Relaxed structures from a DFT study of Fe on Si's site at the Lomer edge dislocation in Si (Fd-3m)

They can include metastable forms and reference structures, such as a clean host or a free molecule. Learned potentials proposed many of the starting structures, and made any amorphous part.

The defect in the dipole's cell (FeSi559, charge +2, net moment 3.8 μB), relaxed in r2SCAN:
560
Lattice="19.118 -19.3038 -1.9265 19.1181 19.3038 1.9234 0 0 15.3992" pbc="T T T"
Si 19.199 -17.25 -0.002
Si 21.213 -15.866 -0.004
Si 17.384 -15.841 -0.003
Si 15.9 -11.674 -0.002
Si 19.631 -11.736 -0.003
Si 23.469 -11.73 -0.003
Si 12.133 -11.549 -0.001
Si 25.448 -10.366 -0.002
Si 10.192 -10.293 -0.002
Si 14.056 -10.282 -0.003
Si 17.788 -10.312 -0.003
Si 21.553 -10.34 -0.003
Si 8.273 -6.478 -0.001
Si 12.121 -6.466 -0.002
Si 15.841 -6.284 -0.003
Si 19.541 -6.179 -0.003
Si 23.407 -6.162 -0.003
Si 27.365 -6.044 -0.002
Si 31.279 -6.035 -0.002
Si 10.194 -5.24 -0.002
Si 6.489 -5.025 0
Si 13.904 -5.013 -0.002
Si 17.599 -4.785 -0.003
Si 21.407 -4.795 -0.002
Si 25.311 -4.751 -0.003
Si 33.34 -4.739 -0.002
Si 29.322 -4.574 -0.002
Si 9.009 -1.241 -0.002
Si 11.392 -1.242 0
Si 5.415 -0.766 0
Si 22.761 -0.767 -0.004
Si 1.544 -0.708 0.001
Si 14.989 -0.741 -0.001
Si 35.906 -0.665 -0.002
Si 26.706 -0.568 -0.004
Si 18.95 -0.465 0.013
Si 31.965 -0.544 -0.002
Si 18.846 -18.592 1.923
Si 17.581 -14.484 1.922
Si 21.395 -14.495 1.922
Si 19.531 -13.104 1.921
Si 23.394 -13.132 1.922
Si 15.826 -12.987 1.922
Si 10.197 -9.011 1.923
Si 14.062 -8.995 1.921
Si 17.79 -8.974 1.92
Si 21.555 -8.948 1.922
Si 25.452 -8.932 1.923
Si 29.314 -8.927 1.924
Si 8.257 -7.755 1.924
Si 12.129 -7.743 1.922
Si 15.907 -7.604 1.918
Si 19.634 -7.55 1.92
Si 23.474 -7.565 1.922
Si 27.382 -7.486 1.925
Si 10.198 -3.996 1.924
Si 6.589 -3.724 1.925
Si 13.818 -3.709 1.92
Si 17.431 -3.382 1.887
Si 21.245 -3.418 1.92
Si 25.209 -3.371 1.935
Si 33.468 -3.342 1.924
Si 29.329 -3.116 1.925
Si 8.51 -2.478 1.922
Si 11.887 -2.477 1.925
Si 4.989 -2.098 1.925
Si 15.41 -2.076 1.919
Si 23.129 -2.061 1.928
Si 19.269 -1.963 1.896
Si 35.569 -2.018 1.923
Si 27.088 -1.908 1.926
Si 31.573 -1.894 1.923
Si 7.934 1.896 1.924
Si 12.428 1.9 1.926
Si 3.938 2.021 1.924
Si 16.399 2.048 1.936
Si 20.139 2.035 1.924
Si 24.11 2.051 1.901
Si 34.518 2.101 1.922
Si 27.617 2.47 1.919
Si 30.999 2.483 1.924
Si 10.181 3.116 1.924
Si 6.04 3.345 1.923
Si 22.074 3.347 1.854
Si 14.307 3.361 1.929
Si 18.215 3.487 1.939
Si 25.684 3.703 1.918
Si 32.919 3.728 1.922
Si 29.303 3.993 1.922
Si 8.255 7.486 1.924
Si 12.123 7.488 1.925
Si 16.023 7.582 1.927
Si 19.872 7.559 1.923
Si 23.6 7.609 1.921
Si 27.378 7.743 1.923
Si 10.19 8.93 1.925
Si 14.047 8.943 1.925
Si 17.949 8.956 1.925
Si 21.717 8.979 1.924
Si 25.447 8.997 1.924
Si 23.681 12.991 1.924
Si 16.113 13.137 1.925
Si 19.976 13.109 1.925
Si 18.111 14.5 1.925
Si 21.926 14.488 1.925
Si 19.2 -17.249 3.848
Si 21.213 -15.866 3.847
Si 17.386 -15.84 3.847
Si 15.899 -11.673 3.847
Si 19.63 -11.736 3.846
Si 23.468 -11.73 3.847
Si 12.132 -11.549 3.847
Si 25.448 -10.366 3.848
Si 14.055 -10.282 3.845
Si 17.787 -10.31 3.845
Si 21.552 -10.34 3.846
Si 12.122 -6.467 3.846
Si 15.849 -6.273 3.83
Si 19.536 -6.179 3.842
Si 23.405 -6.163 3.847
Si 31.279 -6.034 3.849
Si 10.192 -5.243 3.849
Si 6.49 -5.026 3.849
Si 13.905 -5.012 3.844
Si 17.608 -4.765 3.823
Si 21.404 -4.797 3.845
Si 33.339 -4.739 3.849
Si 29.321 -4.574 3.85
Si 9.002 -1.245 3.848
Si 11.383 -1.245 3.85
Si 14.968 -0.756 3.849
Si 22.738 -0.683 3.83
Si 35.904 -0.665 3.848
Si 26.678 -0.553 3.846
Si 31.963 -0.543 3.848
Si 7.545 0.545 3.849
Si 12.832 0.55 3.849
Si 3.603 0.669 3.849
Si 16.771 0.682 3.848
Si 20.66 0.695 3.839
Si 24.541 0.753 3.847
Si 34.093 0.769 3.847
Si 28.124 1.246 3.848
Si 30.505 1.247 3.848
Si 6.166 4.743 3.849
Si 21.888 4.749 3.818
Si 25.6 5.008 3.841
Si 33.018 5.028 3.847
Si 29.311 5.24 3.846
Si 8.226 6.039 3.849
Si 19.968 6.181 3.841
Si 23.65 6.26 3.821
Si 27.381 6.465 3.844
Si 31.231 6.478 3.846
Si 17.953 10.346 3.85
Si 21.719 10.316 3.849
Si 25.45 10.284 3.848
Si 23.608 11.677 3.849
Si 20.309 17.253 3.849
Si 8.271 -6.483 3.852
Si 27.365 -6.045 3.854
Si 25.31 -4.755 3.858
Si 5.414 -0.766 3.85
Si 1.543 -0.708 3.851
Si 18.837 -0.7 3.857
Si 10.185 4.576 3.85
Si 14.198 4.751 3.856
Si 18.077 4.835 3.871
Si 12.141 6.044 3.852
Si 16.081 6.187 3.856
Si 14.054 10.375 3.851
Si 16.036 11.735 3.85
Si 19.876 11.741 3.85
Si 12.131 11.824 3.85
Si 22.123 15.844 3.851
Si 18.295 15.87 3.851
Si 18.846 -18.592 5.773
Si 17.582 -14.483 5.772
Si 21.396 -14.494 5.772
Si 19.531 -13.102 5.772
Si 23.394 -13.132 5.772
Si 15.827 -12.985 5.772
Si 10.195 -9.013 5.772
Si 14.064 -8.989 5.765
Si 17.788 -8.972 5.769
Si 21.553 -8.947 5.77
Si 25.45 -8.932 5.773
Si 29.314 -8.927 5.775
Si 8.247 -7.768 5.772
Si 12.127 -7.742 5.771
Si 15.91 -7.595 5.76
Si 23.472 -7.565 5.772
Si 19.632 -7.548 5.769
Si 27.381 -7.486 5.776
Si 10.193 -3.996 5.773
Si 6.585 -3.725 5.774
Si 13.806 -3.717 5.772
Si 17.388 -3.446 5.769
Si 21.22 -3.432 5.771
Si 25.172 -3.344 5.772
Si 33.464 -3.341 5.773
Si 29.318 -3.111 5.773
Si 8.505 -2.479 5.772
Si 11.881 -2.479 5.774
Si 4.987 -2.098 5.774
Si 15.399 -2.089 5.772
Si 19.204 -2.049 5.78
Si 23.062 -2.021 5.771
Si 35.567 -2.017 5.773
Si 27.066 -1.897 5.773
Si 31.569 -1.892 5.773
Si 7.937 1.896 5.774
Si 12.438 1.897 5.775
Si 3.939 2.021 5.774
Si 16.436 2.027 5.776
Si 20.297 2.056 5.772
Si 24.11 2.087 5.77
Si 34.52 2.101 5.772
Si 27.626 2.48 5.773
Si 31.001 2.481 5.773
Si 10.187 3.114 5.774
Si 6.042 3.345 5.773
Si 14.331 3.347 5.775
Si 18.277 3.439 5.773
Si 22.118 3.439 5.77
Si 25.699 3.717 5.772
Si 32.921 3.728 5.772
Si 29.313 3.998 5.774
Si 8.254 7.486 5.774
Si 12.124 7.488 5.777
Si 16.023 7.581 5.78
Si 19.875 7.553 5.771
Si 23.588 7.587 5.756
Si 27.376 7.74 5.77
Si 10.19 8.93 5.776
Si 14.047 8.944 5.777
Si 17.951 8.952 5.772
Si 21.718 8.975 5.771
Si 25.437 8.983 5.762
Si 29.308 9.01 5.77
Si 23.681 12.989 5.774
Si 16.113 13.137 5.775
Si 19.976 13.107 5.776
Si 18.112 14.499 5.775
Si 21.926 14.487 5.775
Si 19.2 -17.249 7.698
Si 21.213 -15.866 7.696
Si 17.386 -15.84 7.696
Si 15.899 -11.67 7.697
Si 19.629 -11.733 7.696
Si 23.467 -11.729 7.697
Si 12.138 -11.541 7.7
Si 25.447 -10.366 7.697
Si 10.192 -10.291 7.7
Si 14.062 -10.269 7.698
Si 17.787 -10.306 7.697
Si 21.551 -10.338 7.697
Si 8.268 -6.485 7.696
Si 12.117 -6.469 7.698
Si 15.832 -6.298 7.697
Si 19.533 -6.184 7.697
Si 23.401 -6.163 7.697
Si 27.355 -6.035 7.697
Si 31.275 -6.032 7.697
Si 10.188 -5.245 7.695
Si 6.488 -5.027 7.698
Si 13.9 -5.018 7.698
Si 17.584 -4.802 7.698
Si 21.4 -4.801 7.698
Si 25.293 -4.738 7.697
Si 33.338 -4.739 7.697
Si 29.316 -4.571 7.697
Si 9.002 -1.245 7.698
Si 11.383 -1.246 7.699
Si 5.413 -0.766 7.7
Si 14.97 -0.76 7.698
Si 1.543 -0.708 7.7
Si 18.842 -0.703 7.7
Si 22.727 -0.67 7.698
Si 35.904 -0.665 7.698
Si 26.672 -0.547 7.697
Si 31.963 -0.542 7.698
Si 7.544 0.545 7.698
Si 12.835 0.547 7.699
Si 3.603 0.668 7.698
Si 16.777 0.673 7.699
Si 20.658 0.699 7.699
Si 24.537 0.76 7.698
Si 34.094 0.769 7.696
Si 28.124 1.247 7.697
Si 30.505 1.248 7.698
Si 10.188 4.575 7.699
Si 6.167 4.743 7.698
Si 14.208 4.744 7.699
Si 18.101 4.81 7.698
Si 21.919 4.806 7.697
Si 25.607 5.018 7.698
Si 33.02 5.029 7.697
Si 29.318 5.245 7.699
Si 8.228 6.038 7.699
Si 12.148 6.039 7.699
Si 16.099 6.171 7.699
Si 19.972 6.188 7.699
Si 23.674 6.297 7.699
Si 27.389 6.47 7.698
Si 31.237 6.484 7.698
Si 17.955 10.343 7.699
Si 21.72 10.31 7.699
Si 25.438 10.264 7.697
Si 14.052 10.378 7.699
Si 16.038 11.733 7.699
Si 19.877 11.737 7.699
Si 23.608 11.673 7.698
Si 12.129 11.826 7.7
Si 22.121 15.844 7.7
Si 18.293 15.87 7.7
Si 20.307 17.253 7.698
Si 18.846 -18.592 9.622
Si 17.581 -14.483 9.621
Si 21.395 -14.495 9.621
Si 19.531 -13.103 9.621
Si 23.393 -13.132 9.621
Si 15.826 -12.985 9.621
Si 10.198 -9.01 9.626
Si 14.066 -8.988 9.63
Si 17.789 -8.971 9.624
Si 21.553 -8.947 9.623
Si 25.451 -8.932 9.622
Si 29.314 -8.928 9.619
Si 8.257 -7.754 9.624
Si 12.129 -7.741 9.625
Si 15.912 -7.593 9.635
Si 23.472 -7.565 9.623
Si 19.632 -7.548 9.625
Si 27.381 -7.487 9.618
Si 10.192 -3.998 9.621
Si 6.586 -3.726 9.624
Si 13.807 -3.717 9.623
Si 17.39 -3.444 9.626
Si 21.22 -3.431 9.624
Si 25.172 -3.343 9.623
Si 33.465 -3.341 9.623
Si 29.319 -3.111 9.621
Si 8.505 -2.479 9.623
Si 11.88 -2.481 9.622
Si 4.987 -2.099 9.624
Si 15.399 -2.088 9.624
Si 19.205 -2.046 9.623
Si 23.063 -2.02 9.626
Si 35.568 -2.018 9.622
Si 27.067 -1.897 9.621
Si 31.569 -1.893 9.622
Si 7.937 1.896 9.623
Si 12.439 1.897 9.623
Si 3.939 2.021 9.623
Si 16.438 2.027 9.621
Si 20.299 2.059 9.621
Si 24.111 2.087 9.625
Si 34.521 2.101 9.622
Si 27.626 2.48 9.622
Si 31.002 2.481 9.623
Si 10.187 3.114 9.623
Si 6.042 3.345 9.623
Si 14.332 3.348 9.623
Si 18.279 3.44 9.623
Si 22.12 3.442 9.627
Si 25.701 3.717 9.624
Si 32.922 3.728 9.621
Si 29.313 3.997 9.623
Si 8.254 7.486 9.623
Si 12.125 7.487 9.622
Si 16.024 7.581 9.617
Si 19.876 7.554 9.626
Si 23.591 7.591 9.639
Si 27.379 7.742 9.625
Si 10.192 8.927 9.623
Si 14.047 8.943 9.62
Si 17.952 8.952 9.626
Si 21.719 8.976 9.627
Si 25.44 8.986 9.633
Si 23.68 12.988 9.623
Si 16.111 13.137 9.624
Si 19.975 13.107 9.624
Si 18.111 14.499 9.624
Si 21.925 14.487 9.623
Si 19.199 -17.249 11.547
Si 21.213 -15.866 11.545
Si 17.385 -15.84 11.546
Si 15.9 -11.673 11.548
Si 19.631 -11.736 11.546
Si 23.468 -11.73 11.546
Si 12.132 -11.549 11.549
Si 25.448 -10.366 11.547
Si 10.191 -10.292 11.549
Si 14.056 -10.282 11.549
Si 17.787 -10.31 11.548
Si 21.552 -10.34 11.547
Si 8.274 -6.478 11.55
Si 23.405 -6.162 11.548
Si 27.366 -6.045 11.54
Si 31.279 -6.035 11.545
Si 10.195 -5.24 11.549
Si 6.49 -5.025 11.55
Si 25.311 -4.755 11.536
Si 33.339 -4.739 11.547
Si 29.322 -4.575 11.544
Si 9.003 -1.245 11.547
Si 11.384 -1.246 11.547
Si 5.414 -0.766 11.549
Si 14.971 -0.755 11.548
Si 1.544 -0.709 11.55
Si 18.843 -0.693 11.545
Si 35.905 -0.665 11.547
Si 26.679 -0.552 11.548
Si 31.964 -0.543 11.547
Si 7.545 0.545 11.548
Si 12.834 0.55 11.548
Si 3.603 0.668 11.548
Si 24.543 0.754 11.548
Si 34.094 0.769 11.546
Si 28.125 1.246 11.546
Si 30.506 1.248 11.548
Si 10.185 4.575 11.547
Si 6.166 4.743 11.547
Si 14.199 4.751 11.543
Si 18.078 4.836 11.525
Si 33.019 5.03 11.546
Si 29.313 5.243 11.548
Si 8.226 6.039 11.548
Si 12.142 6.042 11.546
Si 16.082 6.187 11.541
Si 31.234 6.483 11.546
Si 17.953 10.346 11.548
Si 14.054 10.374 11.546
Si 16.036 11.735 11.548
Si 19.876 11.74 11.549
Si 23.608 11.677 11.549
Si 12.13 11.823 11.547
Si 22.121 15.843 11.549
Si 18.294 15.87 11.549
Si 20.308 17.253 11.548
Si 12.124 -6.465 11.55
Si 15.852 -6.27 11.566
Si 19.537 -6.178 11.552
Si 13.907 -5.011 11.552
Si 17.611 -4.762 11.573
Si 21.404 -4.796 11.551
Si 22.74 -0.68 11.566
Si 16.774 0.683 11.551
Si 20.666 0.705 11.56
Si 21.893 4.757 11.575
Si 25.602 5.01 11.554
Si 19.969 6.183 11.555
Si 23.655 6.267 11.574
Si 27.384 6.467 11.55
Si 21.719 10.316 11.55
Si 25.451 10.284 11.55
Si 18.846 -18.592 13.472
Si 17.582 -14.485 13.472
Si 21.396 -14.495 13.471
Si 19.531 -13.104 13.471
Si 23.394 -13.132 13.471
Si 15.827 -12.987 13.472
Si 10.197 -9.011 13.474
Si 14.061 -8.995 13.473
Si 17.79 -8.973 13.473
Si 21.555 -8.948 13.471
Si 25.452 -8.932 13.472
Si 29.314 -8.927 13.471
Si 8.256 -7.755 13.474
Si 12.128 -7.742 13.473
Si 15.906 -7.604 13.475
Si 19.634 -7.55 13.473
Si 23.474 -7.565 13.472
Si 27.382 -7.486 13.47
Si 10.201 -3.993 13.474
Si 6.59 -3.723 13.475
Si 13.82 -3.708 13.476
Si 17.438 -3.375 13.51
Si 21.247 -3.415 13.476
Si 25.21 -3.372 13.458
Si 33.468 -3.342 13.473
Si 29.33 -3.117 13.469
Si 8.511 -2.477 13.474
Si 11.89 -2.475 13.474
Si 4.99 -2.098 13.474
Si 15.413 -2.075 13.478
Si 23.132 -2.061 13.466
Si 19.276 -1.951 13.511
Si 35.57 -2.018 13.472
Si 27.09 -1.908 13.467
Si 31.574 -1.894 13.471
Si 7.935 1.896 13.473
Si 12.43 1.899 13.472
Si 3.939 2.021 13.473
Si 16.405 2.048 13.464
Si 20.157 2.053 13.467
Si 24.112 2.055 13.492
Si 34.519 2.101 13.471
Si 27.621 2.473 13.474
Si 31.001 2.483 13.472
Si 10.182 3.115 13.473
Si 6.04 3.345 13.472
Si 14.31 3.36 13.469
Si 22.085 3.361 13.534
Si 18.223 3.487 13.456
Si 25.688 3.705 13.478
Si 32.921 3.729 13.47
Si 29.307 3.994 13.472
Si 8.254 7.486 13.473
Si 12.123 7.488 13.472
Si 16.023 7.582 13.47
Si 19.873 7.56 13.474
Si 23.6 7.609 13.477
Si 27.378 7.743 13.474
Si 10.19 8.93 13.472
Si 14.047 8.943 13.472
Si 17.949 8.956 13.473
Si 21.717 8.98 13.475
Si 25.446 8.997 13.473
Si 23.682 12.991 13.474
Si 16.112 13.137 13.474
Si 19.976 13.109 13.474
Si 18.111 14.5 13.474
Si 21.926 14.488 13.474
Si 7.546 0.545 15.398
Si 12.841 0.558 15.399
Si 3.604 0.668 15.398
Si 16.778 0.731 15.401
Si 24.556 0.694 15.395
Si 34.095 0.769 15.396
Fe 20.927 0.861 15.399
Si 28.134 1.24 15.396
Si 30.512 1.249 15.397
Si 10.184 4.576 15.398
Si 6.166 4.743 15.398
Si 14.198 4.751 15.398
Si 18.08 4.835 15.397
Si 21.911 4.799 15.397
Si 25.604 5.013 15.398
Si 33.019 5.028 15.397
Si 29.314 5.24 15.397
Si 8.226 6.04 15.398
Si 12.141 6.044 15.398
Si 16.083 6.187 15.398
Si 19.965 6.192 15.398
Si 23.671 6.292 15.399
Si 27.386 6.466 15.398
Si 31.233 6.478 15.397
Si 17.953 10.347 15.399
Si 21.718 10.317 15.399
Si 25.45 10.283 15.399
Si 14.054 10.375 15.398
Si 16.036 11.735 15.399
Si 19.875 11.741 15.399
Si 23.608 11.678 15.399
Si 12.13 11.824 15.398
Si 22.123 15.844 15.399
Si 18.295 15.87 15.399
Si 20.309 17.253 15.398
